Relaxed structures from a DFT study of an adlayer of C2H5 on Pt(111)

They can include metastable forms and reference structures, such as a clean host or a free molecule. Learned potentials proposed many of the starting structures, and made any amorphous part.

A slab (C14H35Pt76), relaxed in rev-vdW-DF2 with the first 38 atoms held:
125
Lattice="12.1874 0 0 -6.0937 10.5546 0 0 0 25" pbc="T T F"
Pt 0 0 6
Pt 4.811 0.555 6
Pt 9.622 1.111 6
Pt 2.245 1.667 6
Pt 7.056 2.222 6
Pt -0.321 2.777 6
Pt 4.49 3.333 6
Pt 9.301 3.889 6
Pt 1.924 4.444 6
Pt 6.735 5 6
Pt -0.641 5.555 6
Pt 4.169 6.111 6
Pt -3.207 6.666 6
Pt 1.604 7.222 6
Pt 6.414 7.777 6
Pt -0.962 8.333 6
Pt 3.849 8.888 6
Pt -3.528 9.444 6
Pt 1.283 9.999 6
Pt 3.207 0.37 8.283
Pt 8.018 0.926 8.283
Pt 0.641 1.481 8.283
Pt 5.452 2.037 8.283
Pt 10.263 2.592 8.283
Pt 2.886 3.148 8.283
Pt 7.697 3.703 8.283
Pt 0.321 4.259 8.283
Pt 5.132 4.814 8.283
Pt -2.245 5.37 8.283
Pt 2.566 5.925 8.283
Pt 7.377 6.481 8.283
Pt 0 7.036 8.283
Pt 4.811 7.592 8.283
Pt -2.566 8.147 8.283
Pt 2.245 8.703 8.283
Pt -5.132 9.258 8.283
Pt -0.321 9.814 8.283
Pt 4.49 10.369 8.283
Pt 1.61 0.19 10.55
Pt 6.425 0.749 10.531
Pt 3.816 1.853 10.539
Pt 8.639 2.404 10.547
Pt -1.262 4.061 10.544
Pt 3.536 4.65 10.55
Pt 8.356 5.205 10.539
Pt 0.973 5.734 10.52
Pt 0.629 8.497 10.543
Pt -1.914 9.606 10.543
Pt 2.91 10.158 10.536
Pt 11.244 1.325 10.565
Pt 1.284 2.933 10.62
Pt 6.109 3.492 10.553
Pt 5.754 6.289 10.557
Pt -1.615 6.872 10.601
Pt 3.249 7.41 10.624
Pt -4.17 7.94 10.56
Pt 5.44 9.077 10.568
Pt 0.01 0 12.81
Pt 4.814 0.552 12.759
Pt 9.638 1.134 12.774
Pt 4.489 3.308 12.78
Pt 9.294 3.892 12.778
Pt 1.928 4.436 12.805
Pt 6.735 4.996 12.778
Pt -0.634 5.579 12.782
Pt 1.63 7.213 12.801
Pt 6.407 7.779 12.812
Pt -3.534 9.432 12.786
Pt 1.299 9.992 12.752
Pt 7.06 2.203 13.031
Pt -3.21 6.652 13.028
Pt -0.942 8.362 13.031
Pt 2.263 1.641 13.07
Pt -0.332 2.807 13.063
Pt 4.181 6.082 13.073
Pt 3.847 8.915 13.074
C 2.394 1.244 15.119
C 6.984 1.906 15.096
C -0.458 3.22 15.109
H 4.6 4.547 15.124
C 4.374 5.623 15.102
C -3.302 6.44 15.101
C -0.801 8.69 15.09
C 3.647 9.401 15.096
H 3.421 10.479 15.108
H 2.918 0.279 15.208
H -0.978 4.188 15.19
H -0.387 9.703 15.212
H 7.685 1.082 15.304
H 5.966 1.536 15.291
H 8.508 5.423 15.264
H 1.351 1.093 15.431
H 0.585 3.367 15.424
H 5.276 6.159 15.432
H -2.259 6.48 15.435
H -1.841 8.701 15.443
H 2.743 8.871 15.426
H 6.971 7.384 15.473
H 1.083 7.688 15.462
H 9.985 2.032 15.631
H 2.258 5.454 15.602
H 5.759 9.578 15.603
H 4.136 2.432 15.657
H 6.635 3.971 15.716
H -0.318 6.645 15.724
H -3.85 8.491 15.653
H 8.338 3.46 15.789
C -4.173 7.451 15.813
C 0.048 7.678 15.83
H -0.659 1.187 15.872
C -1.155 2.163 15.938
C 3.083 2.306 15.947
C 7.302 3.124 15.937
H 2.593 3.284 15.866
C 3.179 5.926 15.979
C 4.839 9.107 15.981
H 2.991 7.001 16.074
H 5.028 8.033 16.083
H -4.159 7.255 16.904
H 0.067 7.921 16.91
H 3.062 2.01 17.014
H -1.151 2.469 17.002
H 7.183 2.874 17.009
H 3.368 5.532 16.997
H 4.646 9.508 16.995

A slab (C14H35Pt76), relaxed in rev-vdW-DF2 with the first 38 atoms held:
125
Lattice="12.1874 0 0 -6.0937 10.5546 0 0 0 25" pbc="T T F"
Pt 0 0 6
Pt 4.811 0.555 6
Pt 9.622 1.111 6
Pt 2.245 1.667 6
Pt 7.056 2.222 6
Pt -0.321 2.777 6
Pt 4.49 3.333 6
Pt 9.301 3.889 6
Pt 1.924 4.444 6
Pt 6.735 5 6
Pt -0.641 5.555 6
Pt 4.169 6.111 6
Pt -3.207 6.666 6
Pt 1.604 7.222 6
Pt 6.414 7.777 6
Pt -0.962 8.333 6
Pt 3.849 8.888 6
Pt -3.528 9.444 6
Pt 1.283 9.999 6
Pt 3.207 0.37 8.283
Pt 8.018 0.926 8.283
Pt 0.641 1.481 8.283
Pt 5.452 2.037 8.283
Pt 10.263 2.592 8.283
Pt 2.886 3.148 8.283
Pt 7.697 3.703 8.283
Pt 0.321 4.259 8.283
Pt 5.132 4.814 8.283
Pt -2.245 5.37 8.283
Pt 2.566 5.925 8.283
Pt 7.377 6.481 8.283
Pt 0 7.036 8.283
Pt 4.811 7.592 8.283
Pt -2.566 8.147 8.283
Pt 2.245 8.703 8.283
Pt -5.132 9.258 8.283
Pt -0.321 9.814 8.283
Pt 4.49 10.369 8.283
Pt 1.58 0.165 10.547
Pt 11.23 1.269 10.545
Pt 3.868 1.83 10.536
Pt 1.294 2.973 10.527
Pt -1.305 4.077 10.529
Pt 0.985 5.72 10.549
Pt -1.594 6.879 10.546
Pt 3.223 7.426 10.542
Pt -4.166 7.958 10.52
Pt 6.404 0.742 10.569
Pt 8.674 2.417 10.562
Pt 6.111 3.538 10.552
Pt 3.509 4.626 10.551
Pt 8.339 5.161 10.611
Pt 5.796 6.28 10.551
Pt 0.622 8.513 10.566
Pt 5.436 9.09 10.611
Pt -1.895 9.637 10.603
Pt 2.888 10.161 10.569
Pt -0.312 2.769 12.745
Pt 9.614 1.102 12.806
Pt 2.249 1.66 12.753
Pt 7.071 2.224 12.808
Pt 4.51 3.351 12.777
Pt -0.63 5.554 12.763
Pt 4.169 6.108 12.779
Pt -3.202 6.667 12.8
Pt 1.602 7.215 12.794
Pt 6.42 7.797 12.798
Pt -3.51 9.434 12.796
Pt 1.282 10.005 12.819
Pt 4.796 0.596 13.039
Pt 9.346 3.883 13.045
Pt 1.934 4.421 13.033
Pt 6.74 5.015 13.035
Pt 0.01 0.025 13.051
Pt -0.947 8.314 13.054
Pt 3.839 8.856 13.056
C 0.038 0.388 15.108
C 4.513 0.912 15.087
C 9.766 3.914 15.093
C 1.744 4.135 15.093
C 6.587 5.046 15.114
C -0.968 8.247 15.141
C 3.755 8.509 15.114
H 0.175 1.475 15.221
H 3.718 1.669 15.175
H 1.483 3.073 15.219
H -1.332 4.043 15.173
H 3.529 7.437 15.22
H 5.532 4.831 15.322
H 11.21 0.143 15.44
H 0.874 4.74 15.378
H -2.036 8.325 15.403
H -0.455 9.168 15.442
H -1.98 10.512 15.448
H 9.873 1.794 15.515
H 6.114 2.31 15.511
H 7.191 4.195 15.45
H 9.284 4.832 15.458
H -0.822 6.109 15.515
H 0.742 6.964 15.549
H 6.373 7.173 15.469
H 4.78 8.676 15.469
H 1.722 9.157 15.523
H 8.054 6.609 15.572
H -3.993 10.437 15.57
H 3.815 3.836 15.682
H 6.568 0.611 15.765
H 8.262 2.48 15.79
H 3.273 5.527 15.8
C 7.009 6.333 15.789
C -0.327 7.048 15.801
H -5.127 9.093 15.803
H 2.938 10.423 15.786
C 5.745 1.334 15.856
C 9.337 2.686 15.868
C 2.959 4.481 15.927
C 2.747 9.345 15.875
C -5.01 10.181 15.893
H 5.496 1.429 16.931
H 9.579 2.822 16.94
H 6.904 6.231 16.887
H -0.408 7.147 16.902
H 2.724 4.331 16.999
H 2.787 9.083 16.951
H -5.098 10.44 16.966

A slab (C14H35Pt76), relaxed in rev-vdW-DF2 with the first 38 atoms held:
125
Lattice="12.1874 0 0 -6.0937 10.5546 0 0 0 25" pbc="T T F"
Pt 0 0 6
Pt 4.811 0.555 6
Pt 9.622 1.111 6
Pt 2.245 1.667 6
Pt 7.056 2.222 6
Pt -0.321 2.777 6
Pt 4.49 3.333 6
Pt 9.301 3.889 6
Pt 1.924 4.444 6
Pt 6.735 5 6
Pt -0.641 5.555 6
Pt 4.169 6.111 6
Pt -3.207 6.666 6
Pt 1.604 7.222 6
Pt 6.414 7.777 6
Pt -0.962 8.333 6
Pt 3.849 8.888 6
Pt -3.528 9.444 6
Pt 1.283 9.999 6
Pt 3.207 0.37 8.283
Pt 8.018 0.926 8.283
Pt 0.641 1.481 8.283
Pt 5.452 2.037 8.283
Pt 10.263 2.592 8.283
Pt 2.886 3.148 8.283
Pt 7.697 3.703 8.283
Pt 0.321 4.259 8.283
Pt 5.132 4.814 8.283
Pt -2.245 5.37 8.283
Pt 2.566 5.925 8.283
Pt 7.377 6.481 8.283
Pt 0 7.036 8.283
Pt 4.811 7.592 8.283
Pt -2.566 8.147 8.283
Pt 2.245 8.703 8.283
Pt -5.132 9.258 8.283
Pt -0.321 9.814 8.283
Pt 4.49 10.369 8.283
Pt 1.59 0.172 10.546
Pt 11.239 1.28 10.545
Pt 3.869 1.819 10.538
Pt 1.302 2.982 10.547
Pt 6.105 3.532 10.549
Pt -1.309 4.076 10.533
Pt 3.516 4.629 10.544
Pt 0.979 5.722 10.539
Pt -1.602 6.871 10.548
Pt 3.231 7.435 10.541
Pt -4.169 7.959 10.522
Pt 6.406 0.741 10.563
Pt 8.674 2.423 10.563
Pt 8.326 5.159 10.618
Pt 5.798 6.279 10.552
Pt 0.623 8.515 10.551
Pt 5.441 9.092 10.609
Pt -1.891 9.626 10.612
Pt 2.892 10.172 10.557
Pt 9.623 1.11 12.797
Pt 2.265 1.666 12.775
Pt 7.075 2.222 12.803
Pt -0.309 2.778 12.767
Pt 4.495 3.332 12.773
Pt -0.63 5.544 12.766
Pt 4.169 6.121 12.777
Pt -3.221 6.662 12.802
Pt 1.607 7.223 12.764
Pt 6.416 7.787 12.807
Pt -3.506 9.432 12.799
Pt 1.289 10.002 12.807
Pt 0.025 0.021 13.011
Pt 4.817 0.571 13.042
Pt 1.933 4.435 13.027
Pt -0.949 8.296 13.049
Pt 9.336 3.894 13.055
Pt 6.704 4.992 13.059
Pt 3.837 8.87 13.051
C 0.13 0.373 15.064
C 4.713 0.785 15.114
C 9.68 4.047 15.111
C 2.055 4.635 15.098
C 6.351 4.846 15.114
C -0.752 7.977 15.105
C 3.728 8.937 15.136
H 0.411 1.424 15.161
H -1.485 4.447 15.214
H 5.337 4.428 15.221
H -0.083 7.109 15.206
H 4.012 1.616 15.291
H 3.125 4.803 15.296
H 1.513 5.565 15.317
H 3.322 9.939 15.348
H 11.286 0.264 15.413
H 8.98 4.822 15.447
H 4.778 8.895 15.45
H 6.475 1.993 15.479
H 7.064 4.089 15.465
H -2.542 6.817 15.491
H 5.761 6.896 15.533
H 1.889 7.829 15.498
H -0.222 8.866 15.473
H -3.972 10.214 15.507
H -1.849 10.41 15.463
H 6.774 0.248 15.621
H 10.23 1.995 15.575
H 2.049 2.551 15.736
H 3.379 6.872 15.688
H 6.96 8.975 15.724
C 6.033 1.041 15.81
H 8.506 2.34 15.806
H 0.448 3.341 15.786
H 7.49 6.582 15.791
C 2.934 7.864 15.835
H -2.752 8.552 15.783
C -5.008 10.047 15.835
C 9.515 2.763 15.897
C 1.525 3.497 15.939
C 6.486 6.146 15.881
C -2.039 7.723 15.859
H 5.873 1.105 16.904
H -1.813 7.569 16.933
H 2.927 8.068 16.925
H -5.063 10.295 16.913
H 9.7 2.965 16.971
H 1.676 3.737 17.01
H 6.293 5.963 16.957

A slab (C16H40Pt76), relaxed in rev-vdW-DF2 with the first 38 atoms held:
132
Lattice="12.1874 0 0 -6.0937 10.5546 0 0 0 25" pbc="T T F"
Pt 0 0 6
Pt 4.811 0.555 6
Pt 9.622 1.111 6
Pt 2.245 1.667 6
Pt 7.056 2.222 6
Pt -0.321 2.777 6
Pt 4.49 3.333 6
Pt 9.301 3.889 6
Pt 1.924 4.444 6
Pt 6.735 5 6
Pt -0.641 5.555 6
Pt 4.169 6.111 6
Pt -3.207 6.666 6
Pt 1.604 7.222 6
Pt 6.414 7.777 6
Pt -0.962 8.333 6
Pt 3.849 8.888 6
Pt -3.528 9.444 6
Pt 1.283 9.999 6
Pt 3.207 0.37 8.283
Pt 8.018 0.926 8.283
Pt 0.641 1.481 8.283
Pt 5.452 2.037 8.283
Pt 10.263 2.592 8.283
Pt 2.886 3.148 8.283
Pt 7.697 3.703 8.283
Pt 0.321 4.259 8.283
Pt 5.132 4.814 8.283
Pt -2.245 5.37 8.283
Pt 2.566 5.925 8.283
Pt 7.377 6.481 8.283
Pt 0 7.036 8.283
Pt 4.811 7.592 8.283
Pt -2.566 8.147 8.283
Pt 2.245 8.703 8.283
Pt -5.132 9.258 8.283
Pt -0.321 9.814 8.283
Pt 4.49 10.369 8.283
Pt 1.569 0.175 10.532
Pt 3.867 1.819 10.525
Pt 1.272 2.971 10.534
Pt 6.117 3.526 10.533
Pt -1.306 4.063 10.54
Pt 3.51 4.621 10.539
Pt 0.984 5.717 10.536
Pt 5.8 6.278 10.544
Pt -1.593 6.874 10.541
Pt 3.233 7.439 10.531
Pt -4.169 7.958 10.506
Pt 0.636 8.516 10.544
Pt 6.407 0.74 10.561
Pt 11.197 1.261 10.642
Pt 8.703 2.395 10.606
Pt 8.336 5.149 10.597
Pt 5.44 9.102 10.621
Pt -1.887 9.629 10.599
Pt 2.908 10.194 10.608
Pt 2.267 1.671 12.728
Pt 7.077 2.223 12.772
Pt -0.313 2.755 12.792
Pt 4.514 3.328 12.759
Pt -0.613 5.549 12.755
Pt 4.182 6.095 12.763
Pt -3.205 6.677 12.78
Pt 1.61 7.203 12.765
Pt 6.429 7.782 12.793
Pt -3.504 9.428 12.766
Pt 1.287 9.985 12.783
Pt 9.36 3.917 13.032
Pt 1.964 4.427 13.018
Pt 6.732 5 13.023
Pt -0.949 8.31 13.04
Pt 3.841 8.835 13.029
Pt 0.047 0.009 13.099
Pt 4.807 0.576 13.055
Pt 9.62 1.081 13.182
H 1.549 0.978 14.999
C 0.621 0.385 15.077
C 4.395 0.805 15.093
H 3.616 1.581 15.146
H 8.117 1.774 15.149
C 9.513 4.249 15.087
C 1.863 4.34 15.1
C 6.476 4.777 15.083
C -0.713 8.124 15.106
C 3.885 8.472 15.076
H 8.376 0.035 15.193
C 8.898 1 15.155
H 5.454 4.412 15.195
H 0.031 7.328 15.236
H 4.671 7.716 15.178
H 1.354 3.388 15.312
H 7.149 3.954 15.342
H 8.937 5.163 15.252
H -0.782 5.274 15.263
H 1.188 5.162 15.366
H 2.218 7.105 15.368
H -0.25 9.072 15.408
H -2.158 10.405 15.377
H -0.156 1.051 15.467
H 8.972 3.412 15.537
H -0.666 3.52 15.5
H -4.575 9.002 15.479
H 4.259 9.419 15.47
H -2.442 6.904 15.596
H 5.987 2.139 15.748
H 3.805 3.58 15.713
C -1.302 4.397 15.682
H 3.7 5.361 15.673
H 7.638 6.527 15.739
C 2.633 8.031 15.795
H 1.841 8.789 15.778
C 3.144 4.438 15.893
H 5.89 6.711 15.89
C -1.952 7.83 15.919
H -2.695 8.634 15.867
H 6.353 0.415 15.985
C 5.549 1.164 16.003
C 6.709 5.986 15.966
C -5.23 9.736 15.965
H 6.035 9.215 16.249
C 9.773 1.161 16.384
H 10.387 2.067 16.378
H 10.434 0.305 16.569
H -1.378 4.549 16.777
H 2.874 7.828 16.858
H -4.738 10.068 16.9
H 5.18 1.225 17.045
H 2.901 4.447 16.974
H 6.765 5.66 17.023
H -1.67 7.706 16.983
H 9.103 1.233 17.263

A slab (C16H40Pt76), relaxed in rev-vdW-DF2 with the first 38 atoms held:
132
Lattice="12.1874 0 0 -6.0937 10.5546 0 0 0 25" pbc="T T F"
Pt 0 0 6
Pt 4.811 0.555 6
Pt 9.622 1.111 6
Pt 2.245 1.667 6
Pt 7.056 2.222 6
Pt -0.321 2.777 6
Pt 4.49 3.333 6
Pt 9.301 3.889 6
Pt 1.924 4.444 6
Pt 6.735 5 6
Pt -0.641 5.555 6
Pt 4.169 6.111 6
Pt -3.207 6.666 6
Pt 1.604 7.222 6
Pt 6.414 7.777 6
Pt -0.962 8.333 6
Pt 3.849 8.888 6
Pt -3.528 9.444 6
Pt 1.283 9.999 6
Pt 3.207 0.37 8.283
Pt 8.018 0.926 8.283
Pt 0.641 1.481 8.283
Pt 5.452 2.037 8.283
Pt 10.263 2.592 8.283
Pt 2.886 3.148 8.283
Pt 7.697 3.703 8.283
Pt 0.321 4.259 8.283
Pt 5.132 4.814 8.283
Pt -2.245 5.37 8.283
Pt 2.566 5.925 8.283
Pt 7.377 6.481 8.283
Pt 0 7.036 8.283
Pt 4.811 7.592 8.283
Pt -2.566 8.147 8.283
Pt 2.245 8.703 8.283
Pt -5.132 9.258 8.283
Pt -0.321 9.814 8.283
Pt 4.49 10.369 8.283
Pt 1.587 0.183 10.527
Pt 6.411 0.733 10.55
Pt 3.869 1.811 10.528
Pt 1.28 2.984 10.536
Pt 6.108 3.521 10.532
Pt 3.497 4.618 10.547
Pt 5.788 6.271 10.54
Pt -1.585 6.862 10.546
Pt 3.191 7.415 10.539
Pt -4.155 7.953 10.505
Pt 11.219 1.271 10.598
Pt 8.707 2.404 10.601
Pt -1.301 4.08 10.55
Pt 8.326 5.144 10.594
Pt 0.994 5.743 10.612
Pt 0.64 8.483 10.606
Pt 5.465 9.092 10.554
Pt -1.868 9.628 10.603
Pt 2.885 10.208 10.553
Pt 2.268 1.654 12.747
Pt 4.492 3.32 12.747
Pt 7.083 2.215 12.771
Pt -0.319 2.753 12.775
Pt -0.601 5.535 12.792
Pt 4.181 6.102 12.766
Pt -3.215 6.643 12.766
Pt 6.425 7.763 12.787
Pt 3.883 8.877 12.776
Pt -3.506 9.432 12.757
Pt 1.276 9.986 12.792
Pt 9.337 3.898 13.049
Pt 6.715 4.981 13.03
Pt -0.989 8.293 13.047
Pt -6.05 10.54 13.032
Pt 4.81 0.577 13.066
Pt 9.609 1.075 13.056
Pt 1.953 4.399 13.065
Pt 1.648 7.233 13.05
H 1.587 0.478 15.034
H 5.201 4.446 15.046
C 0.526 0.21 15.057
C 9.635 0.876 15.131
C 5.046 0.957 15.109
C 1.736 4.023 15.111
C 9.333 4.109 15.123
C 6.255 4.738 15.059
C 1.851 7.476 15.114
C -1.199 8.059 15.112
H 5.455 1.978 15.171
H 1.333 3 15.173
H -3.026 6.908 15.217
H 3.663 8.649 15.227
H 8.723 4.996 15.301
H 4.151 10.545 15.309
H 5.842 0.263 15.395
H -0.037 1.094 15.389
H 6.84 3.868 15.385
H 0.937 4.713 15.399
H 3.94 6.913 15.391
H -0.568 7.2 15.363
H 1.211 8.33 15.358
H -3.281 8.649 15.371
H 10.195 1.752 15.477
H 8.778 3.234 15.478
H -1.007 5.166 15.501
H 1.408 6.568 15.546
H -0.75 8.964 15.542
H 1.698 10.374 15.535
H 5.942 6.822 15.586
C 3.241 7.719 15.645
C -2.595 7.834 15.634
H 6.889 8.674 15.581
H 7.637 1.583 15.674
H -0.856 3.404 15.662
C 8.316 0.736 15.848
H 3.046 1.509 15.774
H 3.733 3.473 15.783
C -1.53 4.255 15.829
C 3.855 0.816 16.029
C 2.927 4.174 16.028
H 3.337 5.189 16.026
C 6.439 5.927 15.977
C 6.413 9.579 15.975
H -2.645 10.354 16.043
H 7.49 6.182 16.16
H 5.358 9.346 16.162
H -2.583 7.733 16.738
H 3.218 7.825 16.749
H 8.494 0.664 16.939
H -1.701 4.341 16.921
H 5.986 5.694 16.961
H -5.311 9.801 16.957
H 4.176 1.056 17.062
H 2.606 3.95 17.064

A slab (C16H40Pt76), relaxed in rev-vdW-DF2 with the first 38 atoms held:
132
Lattice="12.1874 0 0 -6.0937 10.5546 0 0 0 25" pbc="T T F"
Pt 0 0 6
Pt 4.811 0.555 6
Pt 9.622 1.111 6
Pt 2.245 1.667 6
Pt 7.056 2.222 6
Pt -0.321 2.777 6
Pt 4.49 3.333 6
Pt 9.301 3.889 6
Pt 1.924 4.444 6
Pt 6.735 5 6
Pt -0.641 5.555 6
Pt 4.169 6.111 6
Pt -3.207 6.666 6
Pt 1.604 7.222 6
Pt 6.414 7.777 6
Pt -0.962 8.333 6
Pt 3.849 8.888 6
Pt -3.528 9.444 6
Pt 1.283 9.999 6
Pt 3.207 0.37 8.283
Pt 8.018 0.926 8.283
Pt 0.641 1.481 8.283
Pt 5.452 2.037 8.283
Pt 10.263 2.592 8.283
Pt 2.886 3.148 8.283
Pt 7.697 3.703 8.283
Pt 0.321 4.259 8.283
Pt 5.132 4.814 8.283
Pt -2.245 5.37 8.283
Pt 2.566 5.925 8.283
Pt 7.377 6.481 8.283
Pt 0 7.036 8.283
Pt 4.811 7.592 8.283
Pt -2.566 8.147 8.283
Pt 2.245 8.703 8.283
Pt -5.132 9.258 8.283
Pt -0.321 9.814 8.283
Pt 4.49 10.369 8.283
Pt 1.578 0.177 10.52
Pt 3.868 1.811 10.517
Pt 1.268 2.981 10.53
Pt 6.108 3.525 10.522
Pt 3.498 4.617 10.547
Pt 5.787 6.276 10.536
Pt 3.197 7.423 10.544
Pt -4.16 7.95 10.503
Pt 6.405 0.726 10.559
Pt 11.198 1.27 10.623
Pt 8.701 2.413 10.599
Pt -1.301 4.081 10.552
Pt 8.328 5.151 10.597
Pt 1.001 5.735 10.614
Pt -1.581 6.857 10.554
Pt 0.649 8.467 10.609
Pt 5.456 9.096 10.561
Pt -1.867 9.61 10.589
Pt 2.883 10.21 10.557
Pt 2.255 1.644 12.715
Pt 4.502 3.315 12.743
Pt -3.505 9.42 12.748
Pt 7.063 2.229 12.757
Pt -0.326 2.755 12.787
Pt -0.584 5.54 12.795
Pt 4.186 6.106 12.757
Pt -3.207 6.666 12.776
Pt 6.425 7.773 12.784
Pt 3.88 8.885 12.808
Pt 1.276 9.961 12.781
Pt 4.81 0.558 13.031
Pt 9.341 3.927 13.049
Pt 6.713 4.992 13.013
Pt -6.055 10.552 13.042
Pt 9.607 1.092 13.11
Pt 1.969 4.366 13.071
Pt 1.668 7.216 13.077
Pt -0.961 8.289 13.068
H 8.228 0.073 15.048
C 6.271 4.764 15.044
C 0.497 0.173 15.068
H 1.552 0.486 15.125
C 4.369 0.771 15.062
C 8.817 0.999 15.052
H 3.567 1.521 15.099
H 8.089 1.822 15.07
H 1.371 2.878 15.128
C 1.803 3.89 15.113
H 5.284 4.292 15.06
C 9.399 4.261 15.111
H 3.056 6.444 15.099
C 2.147 7.061 15.107
C -1.008 8.138 15.148
H 8.794 5.16 15.266
H -0.899 5.294 15.336
H -0.124 1.01 15.411
H 7 4.031 15.409
H 1.03 4.587 15.447
H -0.349 7.3 15.394
H -2.166 10.368 15.351
H 8.863 3.409 15.543
H 1.334 6.465 15.541
H 5.508 6.739 15.532
H -2.822 6.99 15.468
H 7.034 8.661 15.532
H 3.235 8.89 15.484
H -0.529 9.063 15.49
H -0.799 3.543 15.616
H -3.074 8.736 15.562
H 5.949 2.124 15.72
H 3.796 3.259 15.757
C -1.437 4.426 15.754
C -2.361 7.933 15.793
H 5.343 9.09 15.8
C 6.261 6.019 15.885
H 7.234 6.53 15.9
C 2.408 8.306 15.913
C 6.372 9.466 15.872
H 6.311 0.407 15.992
C 5.505 1.154 15.985
C 2.994 3.946 16.046
H 1.526 8.954 16
H 3.424 4.951 16.148
C 9.702 1.041 16.277
H 10.365 1.914 16.308
H 10.309 0.137 16.389
H -1.556 4.599 16.843
H 6.013 5.753 16.932
H -2.246 7.891 16.895
H 2.703 8.012 16.94
H 6.591 9.658 16.942
H 5.12 1.234 17.02
H 2.654 3.639 17.054
H 9.047 1.102 17.168

A slab (C16H40Pt76), relaxed in rev-vdW-DF2 with the first 38 atoms held:
132
Lattice="12.1874 0 0 -6.0937 10.5546 0 0 0 25" pbc="T T F"
Pt 0 0 6
Pt 4.811 0.555 6
Pt 9.622 1.111 6
Pt 2.245 1.667 6
Pt 7.056 2.222 6
Pt -0.321 2.777 6
Pt 4.49 3.333 6
Pt 9.301 3.889 6
Pt 1.924 4.444 6
Pt 6.735 5 6
Pt -0.641 5.555 6
Pt 4.169 6.111 6
Pt -3.207 6.666 6
Pt 1.604 7.222 6
Pt 6.414 7.777 6
Pt -0.962 8.333 6
Pt 3.849 8.888 6
Pt -3.528 9.444 6
Pt 1.283 9.999 6
Pt 3.207 0.37 8.283
Pt 8.018 0.926 8.283
Pt 0.641 1.481 8.283
Pt 5.452 2.037 8.283
Pt 10.263 2.592 8.283
Pt 2.886 3.148 8.283
Pt 7.697 3.703 8.283
Pt 0.321 4.259 8.283
Pt 5.132 4.814 8.283
Pt -2.245 5.37 8.283
Pt 2.566 5.925 8.283
Pt 7.377 6.481 8.283
Pt 0 7.036 8.283
Pt 4.811 7.592 8.283
Pt -2.566 8.147 8.283
Pt 2.245 8.703 8.283
Pt -5.132 9.258 8.283
Pt -0.321 9.814 8.283
Pt 4.49 10.369 8.283
Pt 6.436 0.758 10.527
Pt 11.24 1.316 10.542
Pt 3.829 1.848 10.523
Pt 8.656 2.416 10.548
Pt 6.115 3.498 10.53
Pt 3.521 4.652 10.545
Pt 8.377 5.202 10.541
Pt 5.752 6.289 10.54
Pt -4.148 7.933 10.548
Pt 0.623 8.489 10.544
Pt -1.903 9.582 10.546
Pt 2.905 10.156 10.53
Pt 1.622 0.186 10.553
Pt 1.28 2.93 10.614
Pt -1.238 4.069 10.608
Pt 0.936 5.726 10.56
Pt 3.226 7.401 10.602
Pt 5.431 9.067 10.553
Pt -1.601 6.831 10.675
Pt 4.843 0.548 12.742
Pt 6.74 4.994 12.742
Pt 1.297 9.999 12.747
Pt 9.627 1.102 12.766
Pt 4.511 3.324 12.755
Pt 9.325 3.891 12.792
Pt 1.927 4.412 12.801
Pt 1.632 7.197 12.791
Pt 6.411 7.782 12.778
Pt -3.521 9.43 12.793
Pt 6.103 10.511 12.785
Pt 2.308 1.64 13.021
Pt 7.076 2.242 13.012
Pt 4.189 6.073 13.039
Pt -0.925 8.365 13.038
Pt -0.335 2.693 13.068
Pt -0.62 5.536 13.061
Pt -3.226 6.681 13.075
Pt 3.827 8.896 13.058
H 7.516 5.761 14.981
H 0.196 1.256 15.14
C 2.759 1.62 15.065
H 3.824 1.883 15.135
C -0.328 2.216 15.109
C 7.056 2.165 15.098
C -0.56 5.423 15.142
C 4.421 5.958 15.111
C 8.39 6.417 15.074
C -0.696 8.519 15.107
C 3.458 9.178 15.097
H 2.893 10.119 15.164
H 7.715 1.318 15.327
H 4.848 3.824 15.276
H 5.431 6.357 15.283
H 0.085 7.789 15.336
H -3.064 10.044 15.325
H 5.107 0.102 15.422
H 9.844 1.436 15.364
H 6.028 1.881 15.358
H -1.108 4.509 15.383
H 1.432 4.61 15.376
H 7.301 8.267 15.437
H 2.77 8.367 15.381
H 2.183 2.453 15.483
H 8.427 3.797 15.502
H -2.988 5.826 15.52
H -1.151 6.272 15.487
H 3.689 6.671 15.507
H -1.661 8.155 15.478
H 0.704 10.116 15.468
H 0.323 2.976 15.555
H 1.365 6.357 15.596
C -0.324 9.837 15.728
H 5.382 10.009 15.668
H 1.434 0.051 15.835
C 2.496 0.326 15.797
H 6.735 4.186 15.83
H 3.213 4.276 15.771
C 4.254 4.608 15.77
C 0.81 5.423 15.778
C 10.562 2.101 15.868
C 7.481 3.388 15.87
C -4.177 7.597 15.941
H 10.073 3.066 16.026
H 5.217 8.278 16.017
C 4.678 9.23 15.989
H -3.319 8.196 16.27
H 2.855 0.408 16.843
H 4.588 4.665 16.826
H -0.382 9.756 16.833
H 10.767 1.671 16.868
H 7.621 3.118 16.935
H 0.727 5.284 16.874
H 7.519 7.215 16.858
H 4.365 9.466 17.025
